Relaxed structures: P21/c MoO2(010) on Ccce AuSn4(001)

4 cells of MoO2(010) on 3 of AuSn4(001), with [101] along [310]; the film is strained by +4.8% and +2.4% in the plane and −4.6% along its normal. The learned potential PET-MAD placed the film on the substrate, for up to three pairs of terminations. DFT then relaxed up to 6 Å on each side of the interface, with the rest of the substrate held and the rest of the film rigid, and the same atoms of each slab alone.

The interface (12 Au, 40 Mo, 80 O and 48 Sn atoms), relaxed in r2SCAN+rVV10:
180
Lattice="9.7989 5.9015 0 -9.7989 5.9015 0 0 0 38.4" pbc="T T F"
Sn -1.249 1.385 6.667
Sn -2.001 4.513 6.675
Sn 4.531 4.513 6.675
Sn -4.515 7.287 6.667
Sn 2.018 7.287 6.667
Sn 1.265 10.415 6.675
Au -6.528 5.909 7.888
Au 0.005 5.909 7.888
Au 6.537 5.909 7.888
Sn 1.023 1.556 8.583
Sn -4.283 4.354 8.582
Sn 2.25 4.354 8.582
Sn -2.243 7.458 8.583
Sn 4.289 7.458 8.583
Sn -1.017 10.255 8.582
Sn -1.173 4.329 9.842
Sn 5.359 4.329 9.842
Sn 2.093 10.23 9.842
Sn -2.091 1.577 9.851
Sn -5.357 7.479 9.851
Sn 1.175 7.479 9.851
Au 0 0.001 10.866
Au -3.266 5.902 10.866
Au 3.266 5.902 10.866
Sn 2.198 1.545 11.934
Sn -5.464 4.356 11.934
Sn 1.068 4.356 11.934
Sn -1.068 7.447 11.934
Sn 5.464 7.447 11.934
Sn -2.198 10.258 11.934
Sn -1.068 1.545 13.03
Sn -2.198 4.356 13.03
Sn 4.335 4.356 13.03
Sn -4.335 7.447 13.03
Sn 2.198 7.447 13.03
Sn 1.068 10.258 13.03
Au -6.554 5.934 14.163
Au -0.02 5.903 14.159
Au 6.566 5.886 14.168
Sn 2.124 4.275 14.912
Sn -2.195 7.44 14.994
Sn 4.422 7.525 14.964
Sn 1.068 1.53 15.194
Sn -4.385 4.424 15.174
Sn -1.153 10.167 15.228
Sn -2.329 1.598 16.441
Sn 1.024 7.47 16.384
Sn -0.994 4.396 16.475
Sn 5.482 4.352 16.504
Sn 2.196 10.385 16.49
Sn -5.592 7.304 16.63
Au 3.239 5.909 16.921
Au 9.643 5.913 17.226
Au -3.17 6.013 17.154
Sn 1.503 4.062 18.02
Sn 4.997 7.697 18.107
Sn -1.345 7.891 18.181
Sn 1.956 1.214 18.569
Sn 7.519 4.776 18.61
Sn -4.13 4.547 19.174
O -1.374 3.29 19.889
O 0.985 4.704 19.976
O 3.466 6.23 20.014
O -5.779 5.316 20.133
O -3.875 7.312 20.143
O 5.93 7.288 20.067
O -0.908 8.092 20.236
O 1.112 10.159 20.178
Mo -7.596 5.761 21.081
Mo -2.686 8.718 21.134
Mo -2.754 2.798 21.157
Mo -0.39 9.801 21.245
Mo -0.341 4.07 21.33
Mo 2.087 5.706 21.324
Mo -5.31 6.884 21.306
Mo 4.543 6.923 21.422
O -9.489 5.783 21.993
O -4.604 8.736 22.042
O -2.107 4.489 22.062
O 0.228 5.833 22.071
O 2.767 7.41 22.14
O 5.148 8.693 22.07
O -7.031 7.373 22.158
O -2.084 10.316 22.166
O -2.174 1.431 22.37
O 0.377 2.756 22.44
O -7.061 4.414 22.424
O 2.778 4.362 22.376
O -2.196 7.403 22.447
O 5.282 5.636 22.506
O -4.58 5.713 22.569
O 0.318 8.665 22.582
Mo -0.495 1.018 23.436
Mo 4.407 3.935 23.493
Mo -5.436 4.002 23.501
Mo -0.548 6.981 23.52
Mo 2.191 2.799 23.553
Mo -2.733 5.804 23.559
Mo 7.121 5.768 23.552
Mo 2.16 8.765 23.568
O 1.358 1.107 24.434
O -3.54 4.075 24.426
O 6.27 4.053 24.448
O 1.342 7.036 24.446
O 8.747 5.344 24.547
O 3.822 2.373 24.565
O -1.106 5.347 24.558
O 3.793 8.297 24.567
O -1.078 2.4 24.734
O 1.346 4.079 24.839
O -5.985 5.346 24.773
O 3.82 5.337 24.751
O 6.252 7.021 24.844
O -1.083 8.305 24.788
O -3.546 7.026 24.873
O 1.357 9.982 24.875
Mo -2.726 2.836 25.782
Mo -7.625 5.787 25.782
Mo 2.173 5.787 25.782
Mo -2.726 8.738 25.782
Mo -0.485 3.972 25.862
Mo -5.385 6.923 25.862
Mo 4.414 6.923 25.862
Mo -0.485 9.874 25.862
O 0.346 5.668 26.819
O -4.553 8.618 26.819
O 5.246 8.618 26.819
O 0.346 11.569 26.819
O -2.127 4.388 26.901
O -7.026 7.339 26.901
O 2.773 7.339 26.901
O -2.127 10.29 26.901
O -2.123 1.457 27.083
O -7.023 4.408 27.083
O 2.776 4.408 27.083
O -2.123 7.359 27.083
O 0.331 2.715 27.197
O -4.569 5.665 27.197
O 5.23 5.665 27.197
O 0.331 8.616 27.197
Mo -0.49 1.032 28.083
Mo 2.186 2.814 28.14
Mo -5.389 3.983 28.083
Mo 4.41 3.983 28.083
Mo -2.714 5.764 28.14
Mo 7.085 5.764 28.14
Mo -0.49 6.934 28.083
Mo 2.186 8.715 28.14
O 1.349 1.15 29.17
O -3.551 4.1 29.17
O 6.248 4.1 29.17
O 1.349 7.051 29.17
O 3.796 2.414 29.253
O -1.104 5.365 29.253
O 8.695 5.365 29.253
O 3.796 8.316 29.253
O -1.09 2.374 29.503
O -5.989 5.325 29.503
O 3.809 5.325 29.503
O -1.09 8.275 29.503
O 1.395 4.003 29.566
O -3.505 6.954 29.566
O 6.294 6.954 29.566
O 1.395 9.904 29.566
Mo -2.841 2.823 30.337
Mo -7.74 5.774 30.337
Mo 2.058 5.774 30.337
Mo -2.841 8.725 30.337
Mo -0.5 4.057 30.451
Mo -5.399 7.008 30.451
Mo 4.399 7.008 30.451
Mo -0.5 9.959 30.451
O 0.552 5.343 31.46
O -4.347 8.294 31.46
O 5.452 8.294 31.46
O 0.552 11.244 31.46
O -1.742 3.47 31.768
O -6.642 6.421 31.768
O 3.157 6.421 31.768
O -1.742 9.371 31.768

The strained slab of P21/c MoO2(010) alone (40 Mo and 80 O atoms), relaxed in r2SCAN+rVV10:
120
Lattice="9.7989 5.9015 0 -9.7989 5.9015 0 0 0 25.6" pbc="T T F"
O -1.564 3.239 6.941
O -6.463 6.19 6.941
O 3.336 6.19 6.941
O -1.564 9.141 6.941
O 0.908 4.548 7.009
O -3.992 7.499 7.009
O 5.807 7.499 7.009
O 0.908 10.449 7.009
Mo -2.949 2.745 8.209
Mo -7.848 5.696 8.209
Mo 1.95 5.696 8.209
Mo -2.949 8.646 8.209
Mo -0.476 4.062 8.274
Mo -5.375 7.013 8.274
Mo 4.424 7.013 8.274
Mo -0.476 9.964 8.274
O -4.809 2.908 8.971
O -2.266 4.5 8.997
O -9.708 5.858 8.971
O 0.091 5.859 8.972
O -7.165 7.451 8.997
O 2.634 7.451 8.997
O -4.809 8.809 8.972
O -2.266 10.402 8.997
O -2.289 1.493 9.383
O -7.188 4.444 9.383
O 2.611 4.444 9.383
O -2.289 7.395 9.383
O 0.234 2.782 9.452
O -4.665 5.732 9.452
O 5.133 5.732 9.452
O 0.234 8.683 9.452
Mo -0.651 1.077 10.484
Mo 2.061 2.842 10.529
Mo -5.551 4.028 10.484
Mo 4.248 4.028 10.484
Mo -2.838 5.793 10.529
Mo 6.961 5.793 10.529
Mo -0.651 6.979 10.484
Mo 2.061 8.744 10.529
O 1.245 1.136 11.397
O -3.655 4.087 11.397
O 6.144 4.087 11.397
O 1.245 7.037 11.397
O 3.692 2.408 11.524
O -1.208 5.359 11.524
O 8.591 5.359 11.523
O 3.692 8.31 11.523
O -1.198 2.42 11.739
O -6.098 5.371 11.739
O 3.701 5.371 11.739
O -1.198 8.322 11.739
O 1.237 4.094 11.815
O -3.662 7.045 11.815
O 6.137 7.045 11.815
O 1.237 9.996 11.815
Mo -2.846 2.858 12.758
Mo -0.605 3.994 12.838
Mo -7.745 5.809 12.758
Mo 2.054 5.809 12.758
Mo -5.505 6.945 12.838
Mo 4.294 6.945 12.838
Mo -2.846 8.76 12.758
Mo -0.605 9.896 12.838
O 0.226 5.69 13.796
O -4.673 8.641 13.796
O 5.126 8.641 13.796
O 0.226 11.591 13.796
O -2.247 4.41 13.878
O -7.146 7.361 13.878
O 2.653 7.361 13.878
O -2.246 10.312 13.878
O -2.243 1.479 14.059
O -7.142 4.43 14.059
O 2.656 4.43 14.059
O -2.243 7.381 14.059
O 0.211 2.737 14.173
O -4.689 5.688 14.173
O 5.11 5.687 14.173
O 0.211 8.638 14.173
Mo -0.61 1.054 15.06
Mo 2.066 2.836 15.116
Mo -5.509 4.005 15.06
Mo 4.29 4.005 15.06
Mo -2.834 5.787 15.116
Mo 6.965 5.787 15.116
Mo -0.61 6.956 15.06
Mo 2.066 8.737 15.116
O 1.229 1.172 16.146
O -3.67 4.122 16.146
O 6.129 4.122 16.146
O 1.229 7.073 16.146
O 3.676 2.437 16.23
O -1.224 5.387 16.23
O 8.575 5.387 16.23
O 3.676 8.338 16.23
O -1.21 2.396 16.479
O 1.275 4.025 16.543
O -6.109 5.347 16.479
O 3.69 5.347 16.479
O -3.624 6.976 16.543
O 6.175 6.976 16.543
O -1.21 8.297 16.479
O 1.275 9.926 16.543
Mo -2.961 2.845 17.314
Mo -7.86 5.796 17.314
Mo 1.939 5.796 17.314
Mo -2.961 8.747 17.314
Mo -0.62 4.079 17.427
Mo -5.519 7.03 17.427
Mo 4.28 7.03 17.427
Mo -0.62 9.981 17.427
O 0.432 5.365 18.436
O -4.467 8.316 18.436
O 5.332 8.316 18.436
O 0.432 11.267 18.436
O -1.862 3.492 18.745
O -6.761 6.443 18.745
O 3.038 6.443 18.745
O -1.862 9.393 18.745
